Relaxed structures from a DFT study of an adlayer of NO on Ir(111)

They can include metastable forms and reference structures, such as a clean host or a free molecule. Learned potentials proposed many of the starting structures, and made any amorphous part.

A slab (Ir96N13O13), relaxed in rev-vdW-DF2 with the first 64 atoms held:
122
Lattice="10.9144 0 0 -5.4572 9.4522 0 0 0 27.5" pbc="T T F"
Ir 1.364 0.788 6
Ir 4.093 0.788 6
Ir 6.822 0.788 6
Ir 9.55 0.788 6
Ir 0 3.151 6
Ir 2.729 3.151 6
Ir 5.457 3.151 6
Ir 8.186 3.151 6
Ir -1.364 5.514 6
Ir 1.364 5.514 6
Ir 4.093 5.514 6
Ir 6.822 5.514 6
Ir -2.729 7.877 6
Ir 0 7.877 6
Ir 2.729 7.877 6
Ir 5.457 7.877 6
Ir 0 0 8.228
Ir 2.729 0 8.228
Ir 5.457 0 8.228
Ir 8.186 0 8.228
Ir -1.364 2.363 8.228
Ir 1.364 2.363 8.228
Ir 4.093 2.363 8.228
Ir 6.822 2.363 8.228
Ir -2.729 4.726 8.228
Ir 0 4.726 8.228
Ir 2.729 4.726 8.228
Ir 5.457 4.726 8.228
Ir -4.093 7.089 8.228
Ir -1.364 7.089 8.228
Ir 1.364 7.089 8.228
Ir 4.093 7.089 8.228
Ir 0 1.575 10.456
Ir 2.729 1.575 10.456
Ir 5.457 1.575 10.456
Ir 8.186 1.575 10.456
Ir -1.364 3.938 10.456
Ir 1.364 3.938 10.456
Ir 4.093 3.938 10.456
Ir 6.822 3.938 10.456
Ir -2.729 6.301 10.456
Ir 0 6.301 10.456
Ir 2.729 6.301 10.456
Ir 5.457 6.301 10.456
Ir -4.093 8.665 10.456
Ir -1.364 8.665 10.456
Ir 1.364 8.665 10.456
Ir 4.093 8.665 10.456
Ir 1.364 0.788 12.684
Ir 4.093 0.788 12.684
Ir 6.822 0.788 12.684
Ir 9.55 0.788 12.684
Ir 0 3.151 12.684
Ir 2.729 3.151 12.684
Ir 5.457 3.151 12.684
Ir 8.186 3.151 12.684
Ir -1.364 5.514 12.684
Ir 1.364 5.514 12.684
Ir 4.093 5.514 12.684
Ir 6.822 5.514 12.684
Ir -2.729 7.877 12.684
Ir 0 7.877 12.684
Ir 2.729 7.877 12.684
Ir 5.457 7.877 12.684
Ir 2.733 0 14.897
Ir 5.462 -0.001 14.883
Ir -1.351 2.378 14.9
Ir 1.361 2.377 14.9
Ir 4.098 2.36 14.883
Ir 6.824 2.359 14.883
Ir -2.71 4.726 14.902
Ir 2.715 4.721 14.9
Ir 5.46 4.722 14.897
Ir -4.093 7.089 14.885
Ir -1.355 7.073 14.903
Ir 1.358 7.069 14.9
Ir 4.097 7.09 14.888
Ir 5.459 9.448 14.888
Ir 2.73 9.451 14.905
Ir 0.001 4.725 15.096
Ir 8.197 1.585 17.145
Ir 1.361 8.649 17.145
Ir 0.013 1.546 17.15
Ir 2.74 1.588 17.153
Ir 5.471 1.567 17.199
Ir 4.087 3.922 17.152
Ir 6.844 3.925 17.152
Ir -2.75 6.313 17.163
Ir 2.761 6.304 17.15
Ir -1.342 8.651 17.152
Ir 5.463 6.276 17.269
Ir -4.068 8.672 17.269
Ir 4.093 8.664 17.269
Ir -1.342 3.943 17.362
Ir 1.354 3.944 17.365
Ir 0.007 6.279 17.362
N 1.432 0.925 18.577
N 9.506 0.922 18.572
N 4.014 2.408 18.558
N 6.913 2.405 18.554
N 4.008 5.385 18.577
N 6.929 5.383 18.581
N -2.562 7.848 18.581
N 2.589 7.847 18.572
N 5.473 7.867 18.642
N 0.009 9.351 18.554
N -1.465 3.866 19.148
N 0.012 6.425 19.149
N 1.482 3.87 19.151
O 1.441 0.951 19.784
O 9.492 0.953 19.779
O 4.015 2.408 19.764
O 6.919 2.405 19.759
O 3.99 5.365 19.784
O 6.947 5.359 19.787
O -2.533 7.845 19.787
O 2.555 7.844 19.779
O 5.472 7.868 19.844
O 0.012 9.347 19.759
O -1.375 3.918 20.304
O 1.401 3.918 20.308
O 0.012 6.322 20.304

A slab (Ir96N14O14), relaxed in rev-vdW-DF2 with the first 64 atoms held:
124
Lattice="10.9144 0 0 -5.4572 9.4522 0 0 0 27.5" pbc="T T F"
Ir 1.364 0.788 6
Ir 4.093 0.788 6
Ir 6.822 0.788 6
Ir 9.55 0.788 6
Ir 0 3.151 6
Ir 2.729 3.151 6
Ir 5.457 3.151 6
Ir 8.186 3.151 6
Ir -1.364 5.514 6
Ir 1.364 5.514 6
Ir 4.093 5.514 6
Ir 6.822 5.514 6
Ir -2.729 7.877 6
Ir 0 7.877 6
Ir 2.729 7.877 6
Ir 5.457 7.877 6
Ir 0 0 8.228
Ir 2.729 0 8.228
Ir 5.457 0 8.228
Ir 8.186 0 8.228
Ir -1.364 2.363 8.228
Ir 1.364 2.363 8.228
Ir 4.093 2.363 8.228
Ir 6.822 2.363 8.228
Ir -2.729 4.726 8.228
Ir 0 4.726 8.228
Ir 2.729 4.726 8.228
Ir 5.457 4.726 8.228
Ir -4.093 7.089 8.228
Ir -1.364 7.089 8.228
Ir 1.364 7.089 8.228
Ir 4.093 7.089 8.228
Ir 0 1.575 10.456
Ir 2.729 1.575 10.456
Ir 5.457 1.575 10.456
Ir 8.186 1.575 10.456
Ir -1.364 3.938 10.456
Ir 1.364 3.938 10.456
Ir 4.093 3.938 10.456
Ir 6.822 3.938 10.456
Ir -2.729 6.301 10.456
Ir 0 6.301 10.456
Ir 2.729 6.301 10.456
Ir 5.457 6.301 10.456
Ir -4.093 8.665 10.456
Ir -1.364 8.665 10.456
Ir 1.364 8.665 10.456
Ir 4.093 8.665 10.456
Ir 1.364 0.788 12.684
Ir 4.093 0.788 12.684
Ir 6.822 0.788 12.684
Ir 9.55 0.788 12.684
Ir 0 3.151 12.684
Ir 2.729 3.151 12.684
Ir 5.457 3.151 12.684
Ir 8.186 3.151 12.684
Ir -1.364 5.514 12.684
Ir 1.364 5.514 12.684
Ir 4.093 5.514 12.684
Ir 6.822 5.514 12.684
Ir -2.729 7.877 12.684
Ir 0 7.877 12.684
Ir 2.729 7.877 12.684
Ir 5.457 7.877 12.684
Ir 0.022 4.711 14.846
Ir 8.166 4.708 14.849
Ir -1.361 7.113 14.849
Ir 2.73 0.002 14.927
Ir 5.454 0.002 14.925
Ir 9.55 2.344 14.917
Ir 1.369 2.359 14.927
Ir 4.093 2.361 14.918
Ir 6.816 2.362 14.926
Ir 2.733 4.721 14.927
Ir 5.454 4.72 14.927
Ir 1.379 7.095 14.917
Ir 4.094 7.086 14.926
Ir 6.813 7.092 14.917
Ir -5.455 9.449 14.926
Ir 2.728 9.45 14.923
Ir -1.351 3.985 17.034
Ir -2.665 6.26 17.032
Ir -0.037 6.26 17.034
Ir -0.006 1.601 17.232
Ir 2.728 1.555 17.226
Ir 5.484 1.554 17.22
Ir 8.223 1.601 17.227
Ir 1.342 3.946 17.224
Ir 4.105 3.941 17.225
Ir 6.872 3.945 17.225
Ir 2.698 6.286 17.233
Ir 5.513 6.287 17.23
Ir -4.058 8.615 17.23
Ir -1.349 8.61 17.226
Ir 1.356 8.612 17.227
Ir 4.107 8.651 17.218
N -1.351 5.501 18.514
N -0.005 1.613 19.032
N 2.739 1.56 19.026
N 5.479 1.558 19.021
N 8.221 1.611 19.028
N 4.108 3.93 19.026
N 1.203 4.027 19.017
N 7.012 4.025 19.017
N 2.689 6.279 19.032
N 5.531 6.278 19.03
N -1.347 8.449 19.017
N -4.04 8.606 19.03
N 1.347 8.61 19.028
N 4.109 8.65 19.023
O -1.35 5.501 19.741
O 2.739 1.548 20.2
O 5.497 1.549 20.196
O -0.007 1.63 20.203
O 8.245 1.628 20.199
O 4.119 3.936 20.2
O 7.083 4.05 20.181
O 1.152 4.056 20.182
O 2.673 6.272 20.204
O 5.569 6.27 20.201
O -1.334 8.376 20.181
O -4.015 8.576 20.201
O 1.344 8.58 20.2
O 4.125 8.641 20.196

A slab (Ir96N14O14), relaxed in rev-vdW-DF2 with the first 64 atoms held:
124
Lattice="10.9144 0 0 -5.4572 9.4522 0 0 0 27.5" pbc="T T F"
Ir 1.364 0.788 6
Ir 4.093 0.788 6
Ir 6.822 0.788 6
Ir 9.55 0.788 6
Ir 0 3.151 6
Ir 2.729 3.151 6
Ir 5.457 3.151 6
Ir 8.186 3.151 6
Ir -1.364 5.514 6
Ir 1.364 5.514 6
Ir 4.093 5.514 6
Ir 6.822 5.514 6
Ir -2.729 7.877 6
Ir 0 7.877 6
Ir 2.729 7.877 6
Ir 5.457 7.877 6
Ir 0 0 8.228
Ir 2.729 0 8.228
Ir 5.457 0 8.228
Ir 8.186 0 8.228
Ir -1.364 2.363 8.228
Ir 1.364 2.363 8.228
Ir 4.093 2.363 8.228
Ir 6.822 2.363 8.228
Ir -2.729 4.726 8.228
Ir 0 4.726 8.228
Ir 2.729 4.726 8.228
Ir 5.457 4.726 8.228
Ir -4.093 7.089 8.228
Ir -1.364 7.089 8.228
Ir 1.364 7.089 8.228
Ir 4.093 7.089 8.228
Ir 0 1.575 10.456
Ir 2.729 1.575 10.456
Ir 5.457 1.575 10.456
Ir 8.186 1.575 10.456
Ir -1.364 3.938 10.456
Ir 1.364 3.938 10.456
Ir 4.093 3.938 10.456
Ir 6.822 3.938 10.456
Ir -2.729 6.301 10.456
Ir 0 6.301 10.456
Ir 2.729 6.301 10.456
Ir 5.457 6.301 10.456
Ir -4.093 8.665 10.456
Ir -1.364 8.665 10.456
Ir 1.364 8.665 10.456
Ir 4.093 8.665 10.456
Ir 1.364 0.788 12.684
Ir 4.093 0.788 12.684
Ir 6.822 0.788 12.684
Ir 9.55 0.788 12.684
Ir 0 3.151 12.684
Ir 2.729 3.151 12.684
Ir 5.457 3.151 12.684
Ir 8.186 3.151 12.684
Ir -1.364 5.514 12.684
Ir 1.364 5.514 12.684
Ir 4.093 5.514 12.684
Ir 6.822 5.514 12.684
Ir -2.729 7.877 12.684
Ir 0 7.877 12.684
Ir 2.729 7.877 12.684
Ir 5.457 7.877 12.684
Ir -4.088 7.084 14.798
Ir 2.744 0.011 14.908
Ir 10.907 0.007 14.909
Ir -1.361 2.36 14.927
Ir 1.365 2.363 14.914
Ir 4.093 2.361 14.923
Ir 6.824 2.361 14.934
Ir 0.005 4.721 14.913
Ir 2.727 4.723 14.914
Ir 5.454 4.705 14.908
Ir 8.19 4.704 14.906
Ir -1.345 7.094 14.906
Ir 1.367 7.085 14.927
Ir 4.082 7.09 14.909
Ir 0.002 9.449 14.934
Ir 2.733 9.448 14.932
Ir -2.754 6.312 17.022
Ir 5.521 6.313 17.026
Ir -4.075 8.597 17.026
Ir 0.036 1.532 17.226
Ir 2.734 1.525 17.225
Ir 5.472 1.562 17.225
Ir 8.21 1.565 17.228
Ir 1.385 3.922 17.217
Ir -1.363 3.952 17.224
Ir 4.135 3.952 17.224
Ir 6.841 3.972 17.244
Ir -0.016 6.286 17.224
Ir 2.78 6.285 17.226
Ir -1.387 8.624 17.244
Ir 1.381 8.642 17.228
Ir 4.151 8.627 17.238
N -4.078 7.076 18.492
N 0.048 1.506 19.027
N 2.725 1.509 19.026
N 5.468 1.565 19.027
N 8.219 1.563 19.028
N 1.385 3.922 19.024
N -1.374 3.973 19.026
N 4.145 3.967 19.025
N 6.844 4.103 19.033
N -0.039 6.285 19.026
N 2.808 6.287 19.027
N -1.499 8.556 19.034
N 1.387 8.634 19.028
N 4.274 8.555 19.027
O -4.071 7.071 19.717
O 0.068 1.479 20.198
O 2.73 1.482 20.197
O 5.485 1.553 20.202
O 8.23 1.553 20.203
O 1.398 3.912 20.197
O -1.373 3.975 20.198
O 4.169 3.974 20.197
O 6.853 4.209 20.195
O -0.042 6.281 20.198
O 2.84 6.28 20.198
O -1.589 8.491 20.195
O 4.405 8.478 20.183
O 1.4 8.627 20.203

A slab (Ir96N14O14), relaxed in rev-vdW-DF2 with the first 64 atoms held:
124
Lattice="10.9144 0 0 -5.4572 9.4522 0 0 0 27.5" pbc="T T F"
Ir 1.364 0.788 6
Ir 4.093 0.788 6
Ir 6.822 0.788 6
Ir 9.55 0.788 6
Ir 0 3.151 6
Ir 2.729 3.151 6
Ir 5.457 3.151 6
Ir 8.186 3.151 6
Ir -1.364 5.514 6
Ir 1.364 5.514 6
Ir 4.093 5.514 6
Ir 6.822 5.514 6
Ir -2.729 7.877 6
Ir 0 7.877 6
Ir 2.729 7.877 6
Ir 5.457 7.877 6
Ir 0 0 8.228
Ir 2.729 0 8.228
Ir 5.457 0 8.228
Ir 8.186 0 8.228
Ir -1.364 2.363 8.228
Ir 1.364 2.363 8.228
Ir 4.093 2.363 8.228
Ir 6.822 2.363 8.228
Ir -2.729 4.726 8.228
Ir 0 4.726 8.228
Ir 2.729 4.726 8.228
Ir 5.457 4.726 8.228
Ir -4.093 7.089 8.228
Ir -1.364 7.089 8.228
Ir 1.364 7.089 8.228
Ir 4.093 7.089 8.228
Ir 0 1.575 10.456
Ir 2.729 1.575 10.456
Ir 5.457 1.575 10.456
Ir 8.186 1.575 10.456
Ir -1.364 3.938 10.456
Ir 1.364 3.938 10.456
Ir 4.093 3.938 10.456
Ir 6.822 3.938 10.456
Ir -2.729 6.301 10.456
Ir 0 6.301 10.456
Ir 2.729 6.301 10.456
Ir 5.457 6.301 10.456
Ir -4.093 8.665 10.456
Ir -1.364 8.665 10.456
Ir 1.364 8.665 10.456
Ir 4.093 8.665 10.456
Ir 1.364 0.788 12.684
Ir 4.093 0.788 12.684
Ir 6.822 0.788 12.684
Ir 9.55 0.788 12.684
Ir 0 3.151 12.684
Ir 2.729 3.151 12.684
Ir 5.457 3.151 12.684
Ir 8.186 3.151 12.684
Ir -1.364 5.514 12.684
Ir 1.364 5.514 12.684
Ir 4.093 5.514 12.684
Ir 6.822 5.514 12.684
Ir -2.729 7.877 12.684
Ir 0 7.877 12.684
Ir 2.729 7.877 12.684
Ir 5.457 7.877 12.684
Ir -4.067 7.073 14.831
Ir 2.745 0.014 14.911
Ir 5.458 0.001 14.932
Ir 10.912 0 14.904
Ir 1.367 2.361 14.919
Ir 4.094 2.368 14.922
Ir 6.82 2.357 14.931
Ir 9.553 2.351 14.912
Ir 0.002 4.703 14.887
Ir 2.728 4.722 14.918
Ir 5.46 4.711 14.915
Ir 8.192 4.708 14.929
Ir -1.363 7.108 14.856
Ir 1.373 7.082 14.937
Ir 4.087 7.086 14.919
Ir 2.731 9.442 14.93
Ir 5.548 6.318 17.036
Ir -4.08 8.608 17.029
Ir -0.046 6.308 17.061
Ir 0.03 1.503 17.219
Ir 8.191 1.527 17.217
Ir 2.716 1.581 17.22
Ir 5.472 1.594 17.223
Ir -1.36 3.866 17.2
Ir 1.367 3.963 17.221
Ir 4.125 3.995 17.231
Ir -2.684 6.328 17.212
Ir 2.728 6.298 17.243
Ir 4.13 8.601 17.241
Ir -1.394 8.718 17.219
Ir 6.847 3.979 17.254
Ir 1.339 8.619 17.253
N 6.769 7.143 18.532
N -1.187 6.231 18.67
N 0.056 1.452 19.022
N 8.193 1.497 19.02
N 2.715 1.622 19.022
N 5.467 1.614 19.027
N -1.345 3.764 19.008
N 1.309 4.004 19.023
N 4.148 4.034 19.031
N 6.862 4.114 19.044
N 2.724 6.3 19.041
N 4.217 8.54 19.033
N 1.274 8.57 19.047
N -1.513 8.732 19.019
O 6.768 7.166 19.754
O -1.152 6.259 19.865
O 0.098 1.379 20.191
O 8.179 1.42 20.192
O 5.491 1.635 20.201
O 2.713 1.68 20.193
O -1.368 3.725 20.178
O 1.303 4.042 20.193
O 4.178 4.083 20.202
O 6.913 4.281 20.198
O 2.7 6.298 20.21
O 1.172 8.501 20.213
O 4.276 8.472 20.197
O -1.61 8.793 20.178

A slab (Ir96N14O14), relaxed in rev-vdW-DF2 with the first 64 atoms held:
124
Lattice="10.9144 0 0 -5.4572 9.4522 0 0 0 27.5" pbc="T T F"
Ir 1.364 0.788 6
Ir 4.093 0.788 6
Ir 6.822 0.788 6
Ir 9.55 0.788 6
Ir 0 3.151 6
Ir 2.729 3.151 6
Ir 5.457 3.151 6
Ir 8.186 3.151 6
Ir -1.364 5.514 6
Ir 1.364 5.514 6
Ir 4.093 5.514 6
Ir 6.822 5.514 6
Ir -2.729 7.877 6
Ir 0 7.877 6
Ir 2.729 7.877 6
Ir 5.457 7.877 6
Ir 0 0 8.228
Ir 2.729 0 8.228
Ir 5.457 0 8.228
Ir 8.186 0 8.228
Ir -1.364 2.363 8.228
Ir 1.364 2.363 8.228
Ir 4.093 2.363 8.228
Ir 6.822 2.363 8.228
Ir -2.729 4.726 8.228
Ir 0 4.726 8.228
Ir 2.729 4.726 8.228
Ir 5.457 4.726 8.228
Ir -4.093 7.089 8.228
Ir -1.364 7.089 8.228
Ir 1.364 7.089 8.228
Ir 4.093 7.089 8.228
Ir 0 1.575 10.456
Ir 2.729 1.575 10.456
Ir 5.457 1.575 10.456
Ir 8.186 1.575 10.456
Ir -1.364 3.938 10.456
Ir 1.364 3.938 10.456
Ir 4.093 3.938 10.456
Ir 6.822 3.938 10.456
Ir -2.729 6.301 10.456
Ir 0 6.301 10.456
Ir 2.729 6.301 10.456
Ir 5.457 6.301 10.456
Ir -4.093 8.665 10.456
Ir -1.364 8.665 10.456
Ir 1.364 8.665 10.456
Ir 4.093 8.665 10.456
Ir 1.364 0.788 12.684
Ir 4.093 0.788 12.684
Ir 6.822 0.788 12.684
Ir 9.55 0.788 12.684
Ir 0 3.151 12.684
Ir 2.729 3.151 12.684
Ir 5.457 3.151 12.684
Ir 8.186 3.151 12.684
Ir -1.364 5.514 12.684
Ir 1.364 5.514 12.684
Ir 4.093 5.514 12.684
Ir 6.822 5.514 12.684
Ir -2.729 7.877 12.684
Ir 0 7.877 12.684
Ir 2.729 7.877 12.684
Ir 5.457 7.877 12.684
Ir 2.734 0.03 14.854
Ir 5.48 0.015 14.892
Ir 10.899 0.008 14.886
Ir -1.362 2.365 14.923
Ir 1.356 2.374 14.91
Ir 4.104 2.375 14.908
Ir 6.824 2.365 14.922
Ir -2.727 4.727 14.945
Ir 0.004 4.723 14.926
Ir 2.728 4.721 14.912
Ir 5.453 4.724 14.925
Ir -1.363 7.064 14.88
Ir 1.368 7.084 14.91
Ir 4.091 7.083 14.91
Ir 6.816 7.061 14.88
Ir 2.732 9.448 14.925
Ir -4.045 8.642 16.985
Ir -1.38 8.643 16.991
Ir 0.062 1.519 17.213
Ir 5.438 1.516 17.221
Ir 8.206 1.55 17.216
Ir -1.345 3.923 17.227
Ir 1.391 3.884 17.216
Ir 4.106 3.882 17.209
Ir 6.843 3.921 17.221
Ir -2.709 6.347 17.222
Ir -0.001 6.305 17.209
Ir 2.746 6.281 17.213
Ir 5.495 6.302 17.211
Ir 1.355 8.643 17.214
Ir 4.139 8.643 17.21
Ir 2.751 1.437 17.255
N 0.078 1.464 19.016
N 5.442 1.487 19.024
N 8.214 1.546 19.02
N -1.337 3.937 19.027
N 1.406 3.871 19.016
N 4.094 3.873 19.011
N 6.841 3.94 19.023
N -0.027 6.345 19.013
N 2.747 6.269 19.018
N 5.521 6.341 19.014
N -2.71 6.565 19.012
N 1.317 8.64 19.017
N 4.182 8.638 19.014
N 2.762 1.175 19.106
O 2.861 0.226 19.817
O 0.137 1.461 20.184
O 5.433 1.493 20.194
O 8.23 1.536 20.193
O 1.419 3.813 20.186
O 4.102 3.819 20.182
O -1.338 3.949 20.201
O 6.869 3.955 20.196
O -0.002 6.328 20.184
O 2.756 6.257 20.191
O 5.516 6.322 20.186
O -2.701 6.666 20.175
O 1.336 8.624 20.189
O 4.181 8.62 20.186

A slab (Ir96N16O16), relaxed in rev-vdW-DF2 with the first 64 atoms held:
128
Lattice="10.9144 0 0 -5.4572 9.4522 0 0 0 27.5" pbc="T T F"
Ir 1.364 0.788 6
Ir 4.093 0.788 6
Ir 6.822 0.788 6
Ir 9.55 0.788 6
Ir 0 3.151 6
Ir 2.729 3.151 6
Ir 5.457 3.151 6
Ir 8.186 3.151 6
Ir -1.364 5.514 6
Ir 1.364 5.514 6
Ir 4.093 5.514 6
Ir 6.822 5.514 6
Ir -2.729 7.877 6
Ir 0 7.877 6
Ir 2.729 7.877 6
Ir 5.457 7.877 6
Ir 0 0 8.228
Ir 2.729 0 8.228
Ir 5.457 0 8.228
Ir 8.186 0 8.228
Ir -1.364 2.363 8.228
Ir 1.364 2.363 8.228
Ir 4.093 2.363 8.228
Ir 6.822 2.363 8.228
Ir -2.729 4.726 8.228
Ir 0 4.726 8.228
Ir 2.729 4.726 8.228
Ir 5.457 4.726 8.228
Ir -4.093 7.089 8.228
Ir -1.364 7.089 8.228
Ir 1.364 7.089 8.228
Ir 4.093 7.089 8.228
Ir 0 1.575 10.456
Ir 2.729 1.575 10.456
Ir 5.457 1.575 10.456
Ir 8.186 1.575 10.456
Ir -1.364 3.938 10.456
Ir 1.364 3.938 10.456
Ir 4.093 3.938 10.456
Ir 6.822 3.938 10.456
Ir -2.729 6.301 10.456
Ir 0 6.301 10.456
Ir 2.729 6.301 10.456
Ir 5.457 6.301 10.456
Ir -4.093 8.665 10.456
Ir -1.364 8.665 10.456
Ir 1.364 8.665 10.456
Ir 4.093 8.665 10.456
Ir 1.364 0.788 12.684
Ir 4.093 0.788 12.684
Ir 6.822 0.788 12.684
Ir 9.55 0.788 12.684
Ir 0 3.151 12.684
Ir 2.729 3.151 12.684
Ir 5.457 3.151 12.684
Ir 8.186 3.151 12.684
Ir -1.364 5.514 12.684
Ir 1.364 5.514 12.684
Ir 4.093 5.514 12.684
Ir 6.822 5.514 12.684
Ir -2.729 7.877 12.684
Ir 0 7.877 12.684
Ir 2.729 7.877 12.684
Ir 5.457 7.877 12.684
Ir 0.003 0.001 14.904
Ir 2.732 0.001 14.905
Ir 5.461 0.001 14.904
Ir 8.189 0.001 14.904
Ir -1.361 2.364 14.904
Ir 1.367 2.364 14.904
Ir 4.096 2.364 14.904
Ir 6.825 2.364 14.904
Ir -2.726 4.727 14.904
Ir 0.003 4.727 14.904
Ir 2.732 4.727 14.904
Ir 5.46 4.727 14.904
Ir -4.09 7.09 14.903
Ir -1.361 7.09 14.904
Ir 1.368 7.09 14.904
Ir 4.097 7.09 14.904
Ir 0.021 1.566 17.195
Ir 2.75 1.566 17.195
Ir 5.479 1.566 17.195
Ir 8.207 1.566 17.195
Ir -1.343 3.929 17.195
Ir 1.386 3.929 17.195
Ir 4.115 3.929 17.195
Ir 6.843 3.929 17.195
Ir -2.707 6.292 17.195
Ir 0.022 6.292 17.195
Ir 2.75 6.292 17.195
Ir 5.479 6.293 17.195
Ir -4.071 8.656 17.195
Ir -1.344 8.655 17.195
Ir 1.385 8.655 17.195
Ir 4.115 8.655 17.195
N 0.021 1.566 19.007
N 2.75 1.566 19.007
N 5.479 1.565 19.007
N 8.207 1.565 19.006
N -1.342 3.929 19.007
N 1.386 3.929 19.007
N 4.115 3.928 19.007
N 6.843 3.929 19.007
N -2.707 6.292 19.007
N 0.022 6.292 19.007
N 2.751 6.291 19.007
N 5.48 6.292 19.007
N -4.072 8.654 19.007
N -1.343 8.655 19.007
N 1.387 8.656 19.006
N 4.115 8.655 19.007
O 0.032 1.56 20.18
O 2.761 1.56 20.18
O 5.489 1.56 20.18
O 8.218 1.56 20.18
O -1.332 3.923 20.18
O 1.396 3.923 20.18
O 4.125 3.922 20.18
O 6.854 3.923 20.18
O -2.696 6.286 20.18
O 0.033 6.287 20.18
O 2.761 6.286 20.18
O 5.49 6.285 20.18
O -4.061 8.649 20.18
O -1.332 8.649 20.18
O 1.397 8.649 20.179
O 4.126 8.649 20.18

A slab (Ir96N16O16), relaxed in rev-vdW-DF2 with the first 64 atoms held:
128
Lattice="10.9144 0 0 -5.4572 9.4522 0 0 0 27.5" pbc="T T F"
Ir 1.364 0.788 6
Ir 4.093 0.788 6
Ir 6.822 0.788 6
Ir 9.55 0.788 6
Ir 0 3.151 6
Ir 2.729 3.151 6
Ir 5.457 3.151 6
Ir 8.186 3.151 6
Ir -1.364 5.514 6
Ir 1.364 5.514 6
Ir 4.093 5.514 6
Ir 6.822 5.514 6
Ir -2.729 7.877 6
Ir 0 7.877 6
Ir 2.729 7.877 6
Ir 5.457 7.877 6
Ir 0 0 8.228
Ir 2.729 0 8.228
Ir 5.457 0 8.228
Ir 8.186 0 8.228
Ir -1.364 2.363 8.228
Ir 1.364 2.363 8.228
Ir 4.093 2.363 8.228
Ir 6.822 2.363 8.228
Ir -2.729 4.726 8.228
Ir 0 4.726 8.228
Ir 2.729 4.726 8.228
Ir 5.457 4.726 8.228
Ir -4.093 7.089 8.228
Ir -1.364 7.089 8.228
Ir 1.364 7.089 8.228
Ir 4.093 7.089 8.228
Ir 0 1.575 10.456
Ir 2.729 1.575 10.456
Ir 5.457 1.575 10.456
Ir 8.186 1.575 10.456
Ir -1.364 3.938 10.456
Ir 1.364 3.938 10.456
Ir 4.093 3.938 10.456
Ir 6.822 3.938 10.456
Ir -2.729 6.301 10.456
Ir 0 6.301 10.456
Ir 2.729 6.301 10.456
Ir 5.457 6.301 10.456
Ir -4.093 8.665 10.456
Ir -1.364 8.665 10.456
Ir 1.364 8.665 10.456
Ir 4.093 8.665 10.456
Ir 1.364 0.788 12.684
Ir 4.093 0.788 12.684
Ir 6.822 0.788 12.684
Ir 9.55 0.788 12.684
Ir 0 3.151 12.684
Ir 2.729 3.151 12.684
Ir 5.457 3.151 12.684
Ir 8.186 3.151 12.684
Ir -1.364 5.514 12.684
Ir 1.364 5.514 12.684
Ir 4.093 5.514 12.684
Ir 6.822 5.514 12.684
Ir -2.729 7.877 12.684
Ir 0 7.877 12.684
Ir 2.729 7.877 12.684
Ir 5.457 7.877 12.684
Ir 1.365 2.352 14.889
Ir 4.093 2.352 14.889
Ir 6.823 2.353 14.889
Ir 9.55 2.352 14.889
Ir 0 4.715 14.891
Ir 2.728 4.716 14.891
Ir 5.457 4.715 14.891
Ir 8.186 4.715 14.891
Ir -1.365 7.073 14.904
Ir 1.364 7.072 14.904
Ir 4.093 7.072 14.904
Ir 6.821 7.073 14.904
Ir -5.455 9.448 14.929
Ir -2.727 9.448 14.929
Ir 0.002 9.449 14.929
Ir 2.73 9.448 14.928
Ir 0.026 1.606 17.189
Ir 2.754 1.606 17.189
Ir 5.482 1.604 17.189
Ir 8.212 1.606 17.189
Ir -1.353 3.929 17.166
Ir 1.376 3.929 17.166
Ir 4.105 3.929 17.166
Ir 6.832 3.929 17.166
Ir -2.722 6.25 17.183
Ir 0.006 6.25 17.182
Ir 2.734 6.25 17.182
Ir 5.463 6.25 17.183
Ir -4.076 8.674 17.269
Ir -1.348 8.673 17.269
Ir 1.382 8.673 17.269
Ir 4.111 8.674 17.269
N -2.714 8.641 18.719
N 0.015 8.64 18.718
N 2.744 8.64 18.718
N 5.472 8.641 18.72
N 0.015 1.686 19.009
N 2.744 1.686 19.009
N 5.472 1.685 19.009
N 8.201 1.685 19.009
N -1.349 3.928 19
N 1.379 3.928 19
N 4.107 3.928 19
N 6.836 3.928 19
N -2.716 6.165 19.002
N 0.013 6.164 19.001
N 2.741 6.165 19.001
N 5.47 6.165 19.001
O -2.715 8.639 19.912
O 0.015 8.638 19.911
O 2.742 8.638 19.911
O 5.471 8.639 19.912
O 0.025 1.675 20.179
O 2.753 1.674 20.179
O 5.482 1.673 20.179
O 8.211 1.674 20.179
O -1.347 3.927 20.175
O 1.382 3.927 20.175
O 4.111 3.927 20.175
O 6.838 3.926 20.175
O -2.711 6.18 20.172
O 0.017 6.18 20.172
O 2.746 6.18 20.172
O 5.474 6.181 20.172
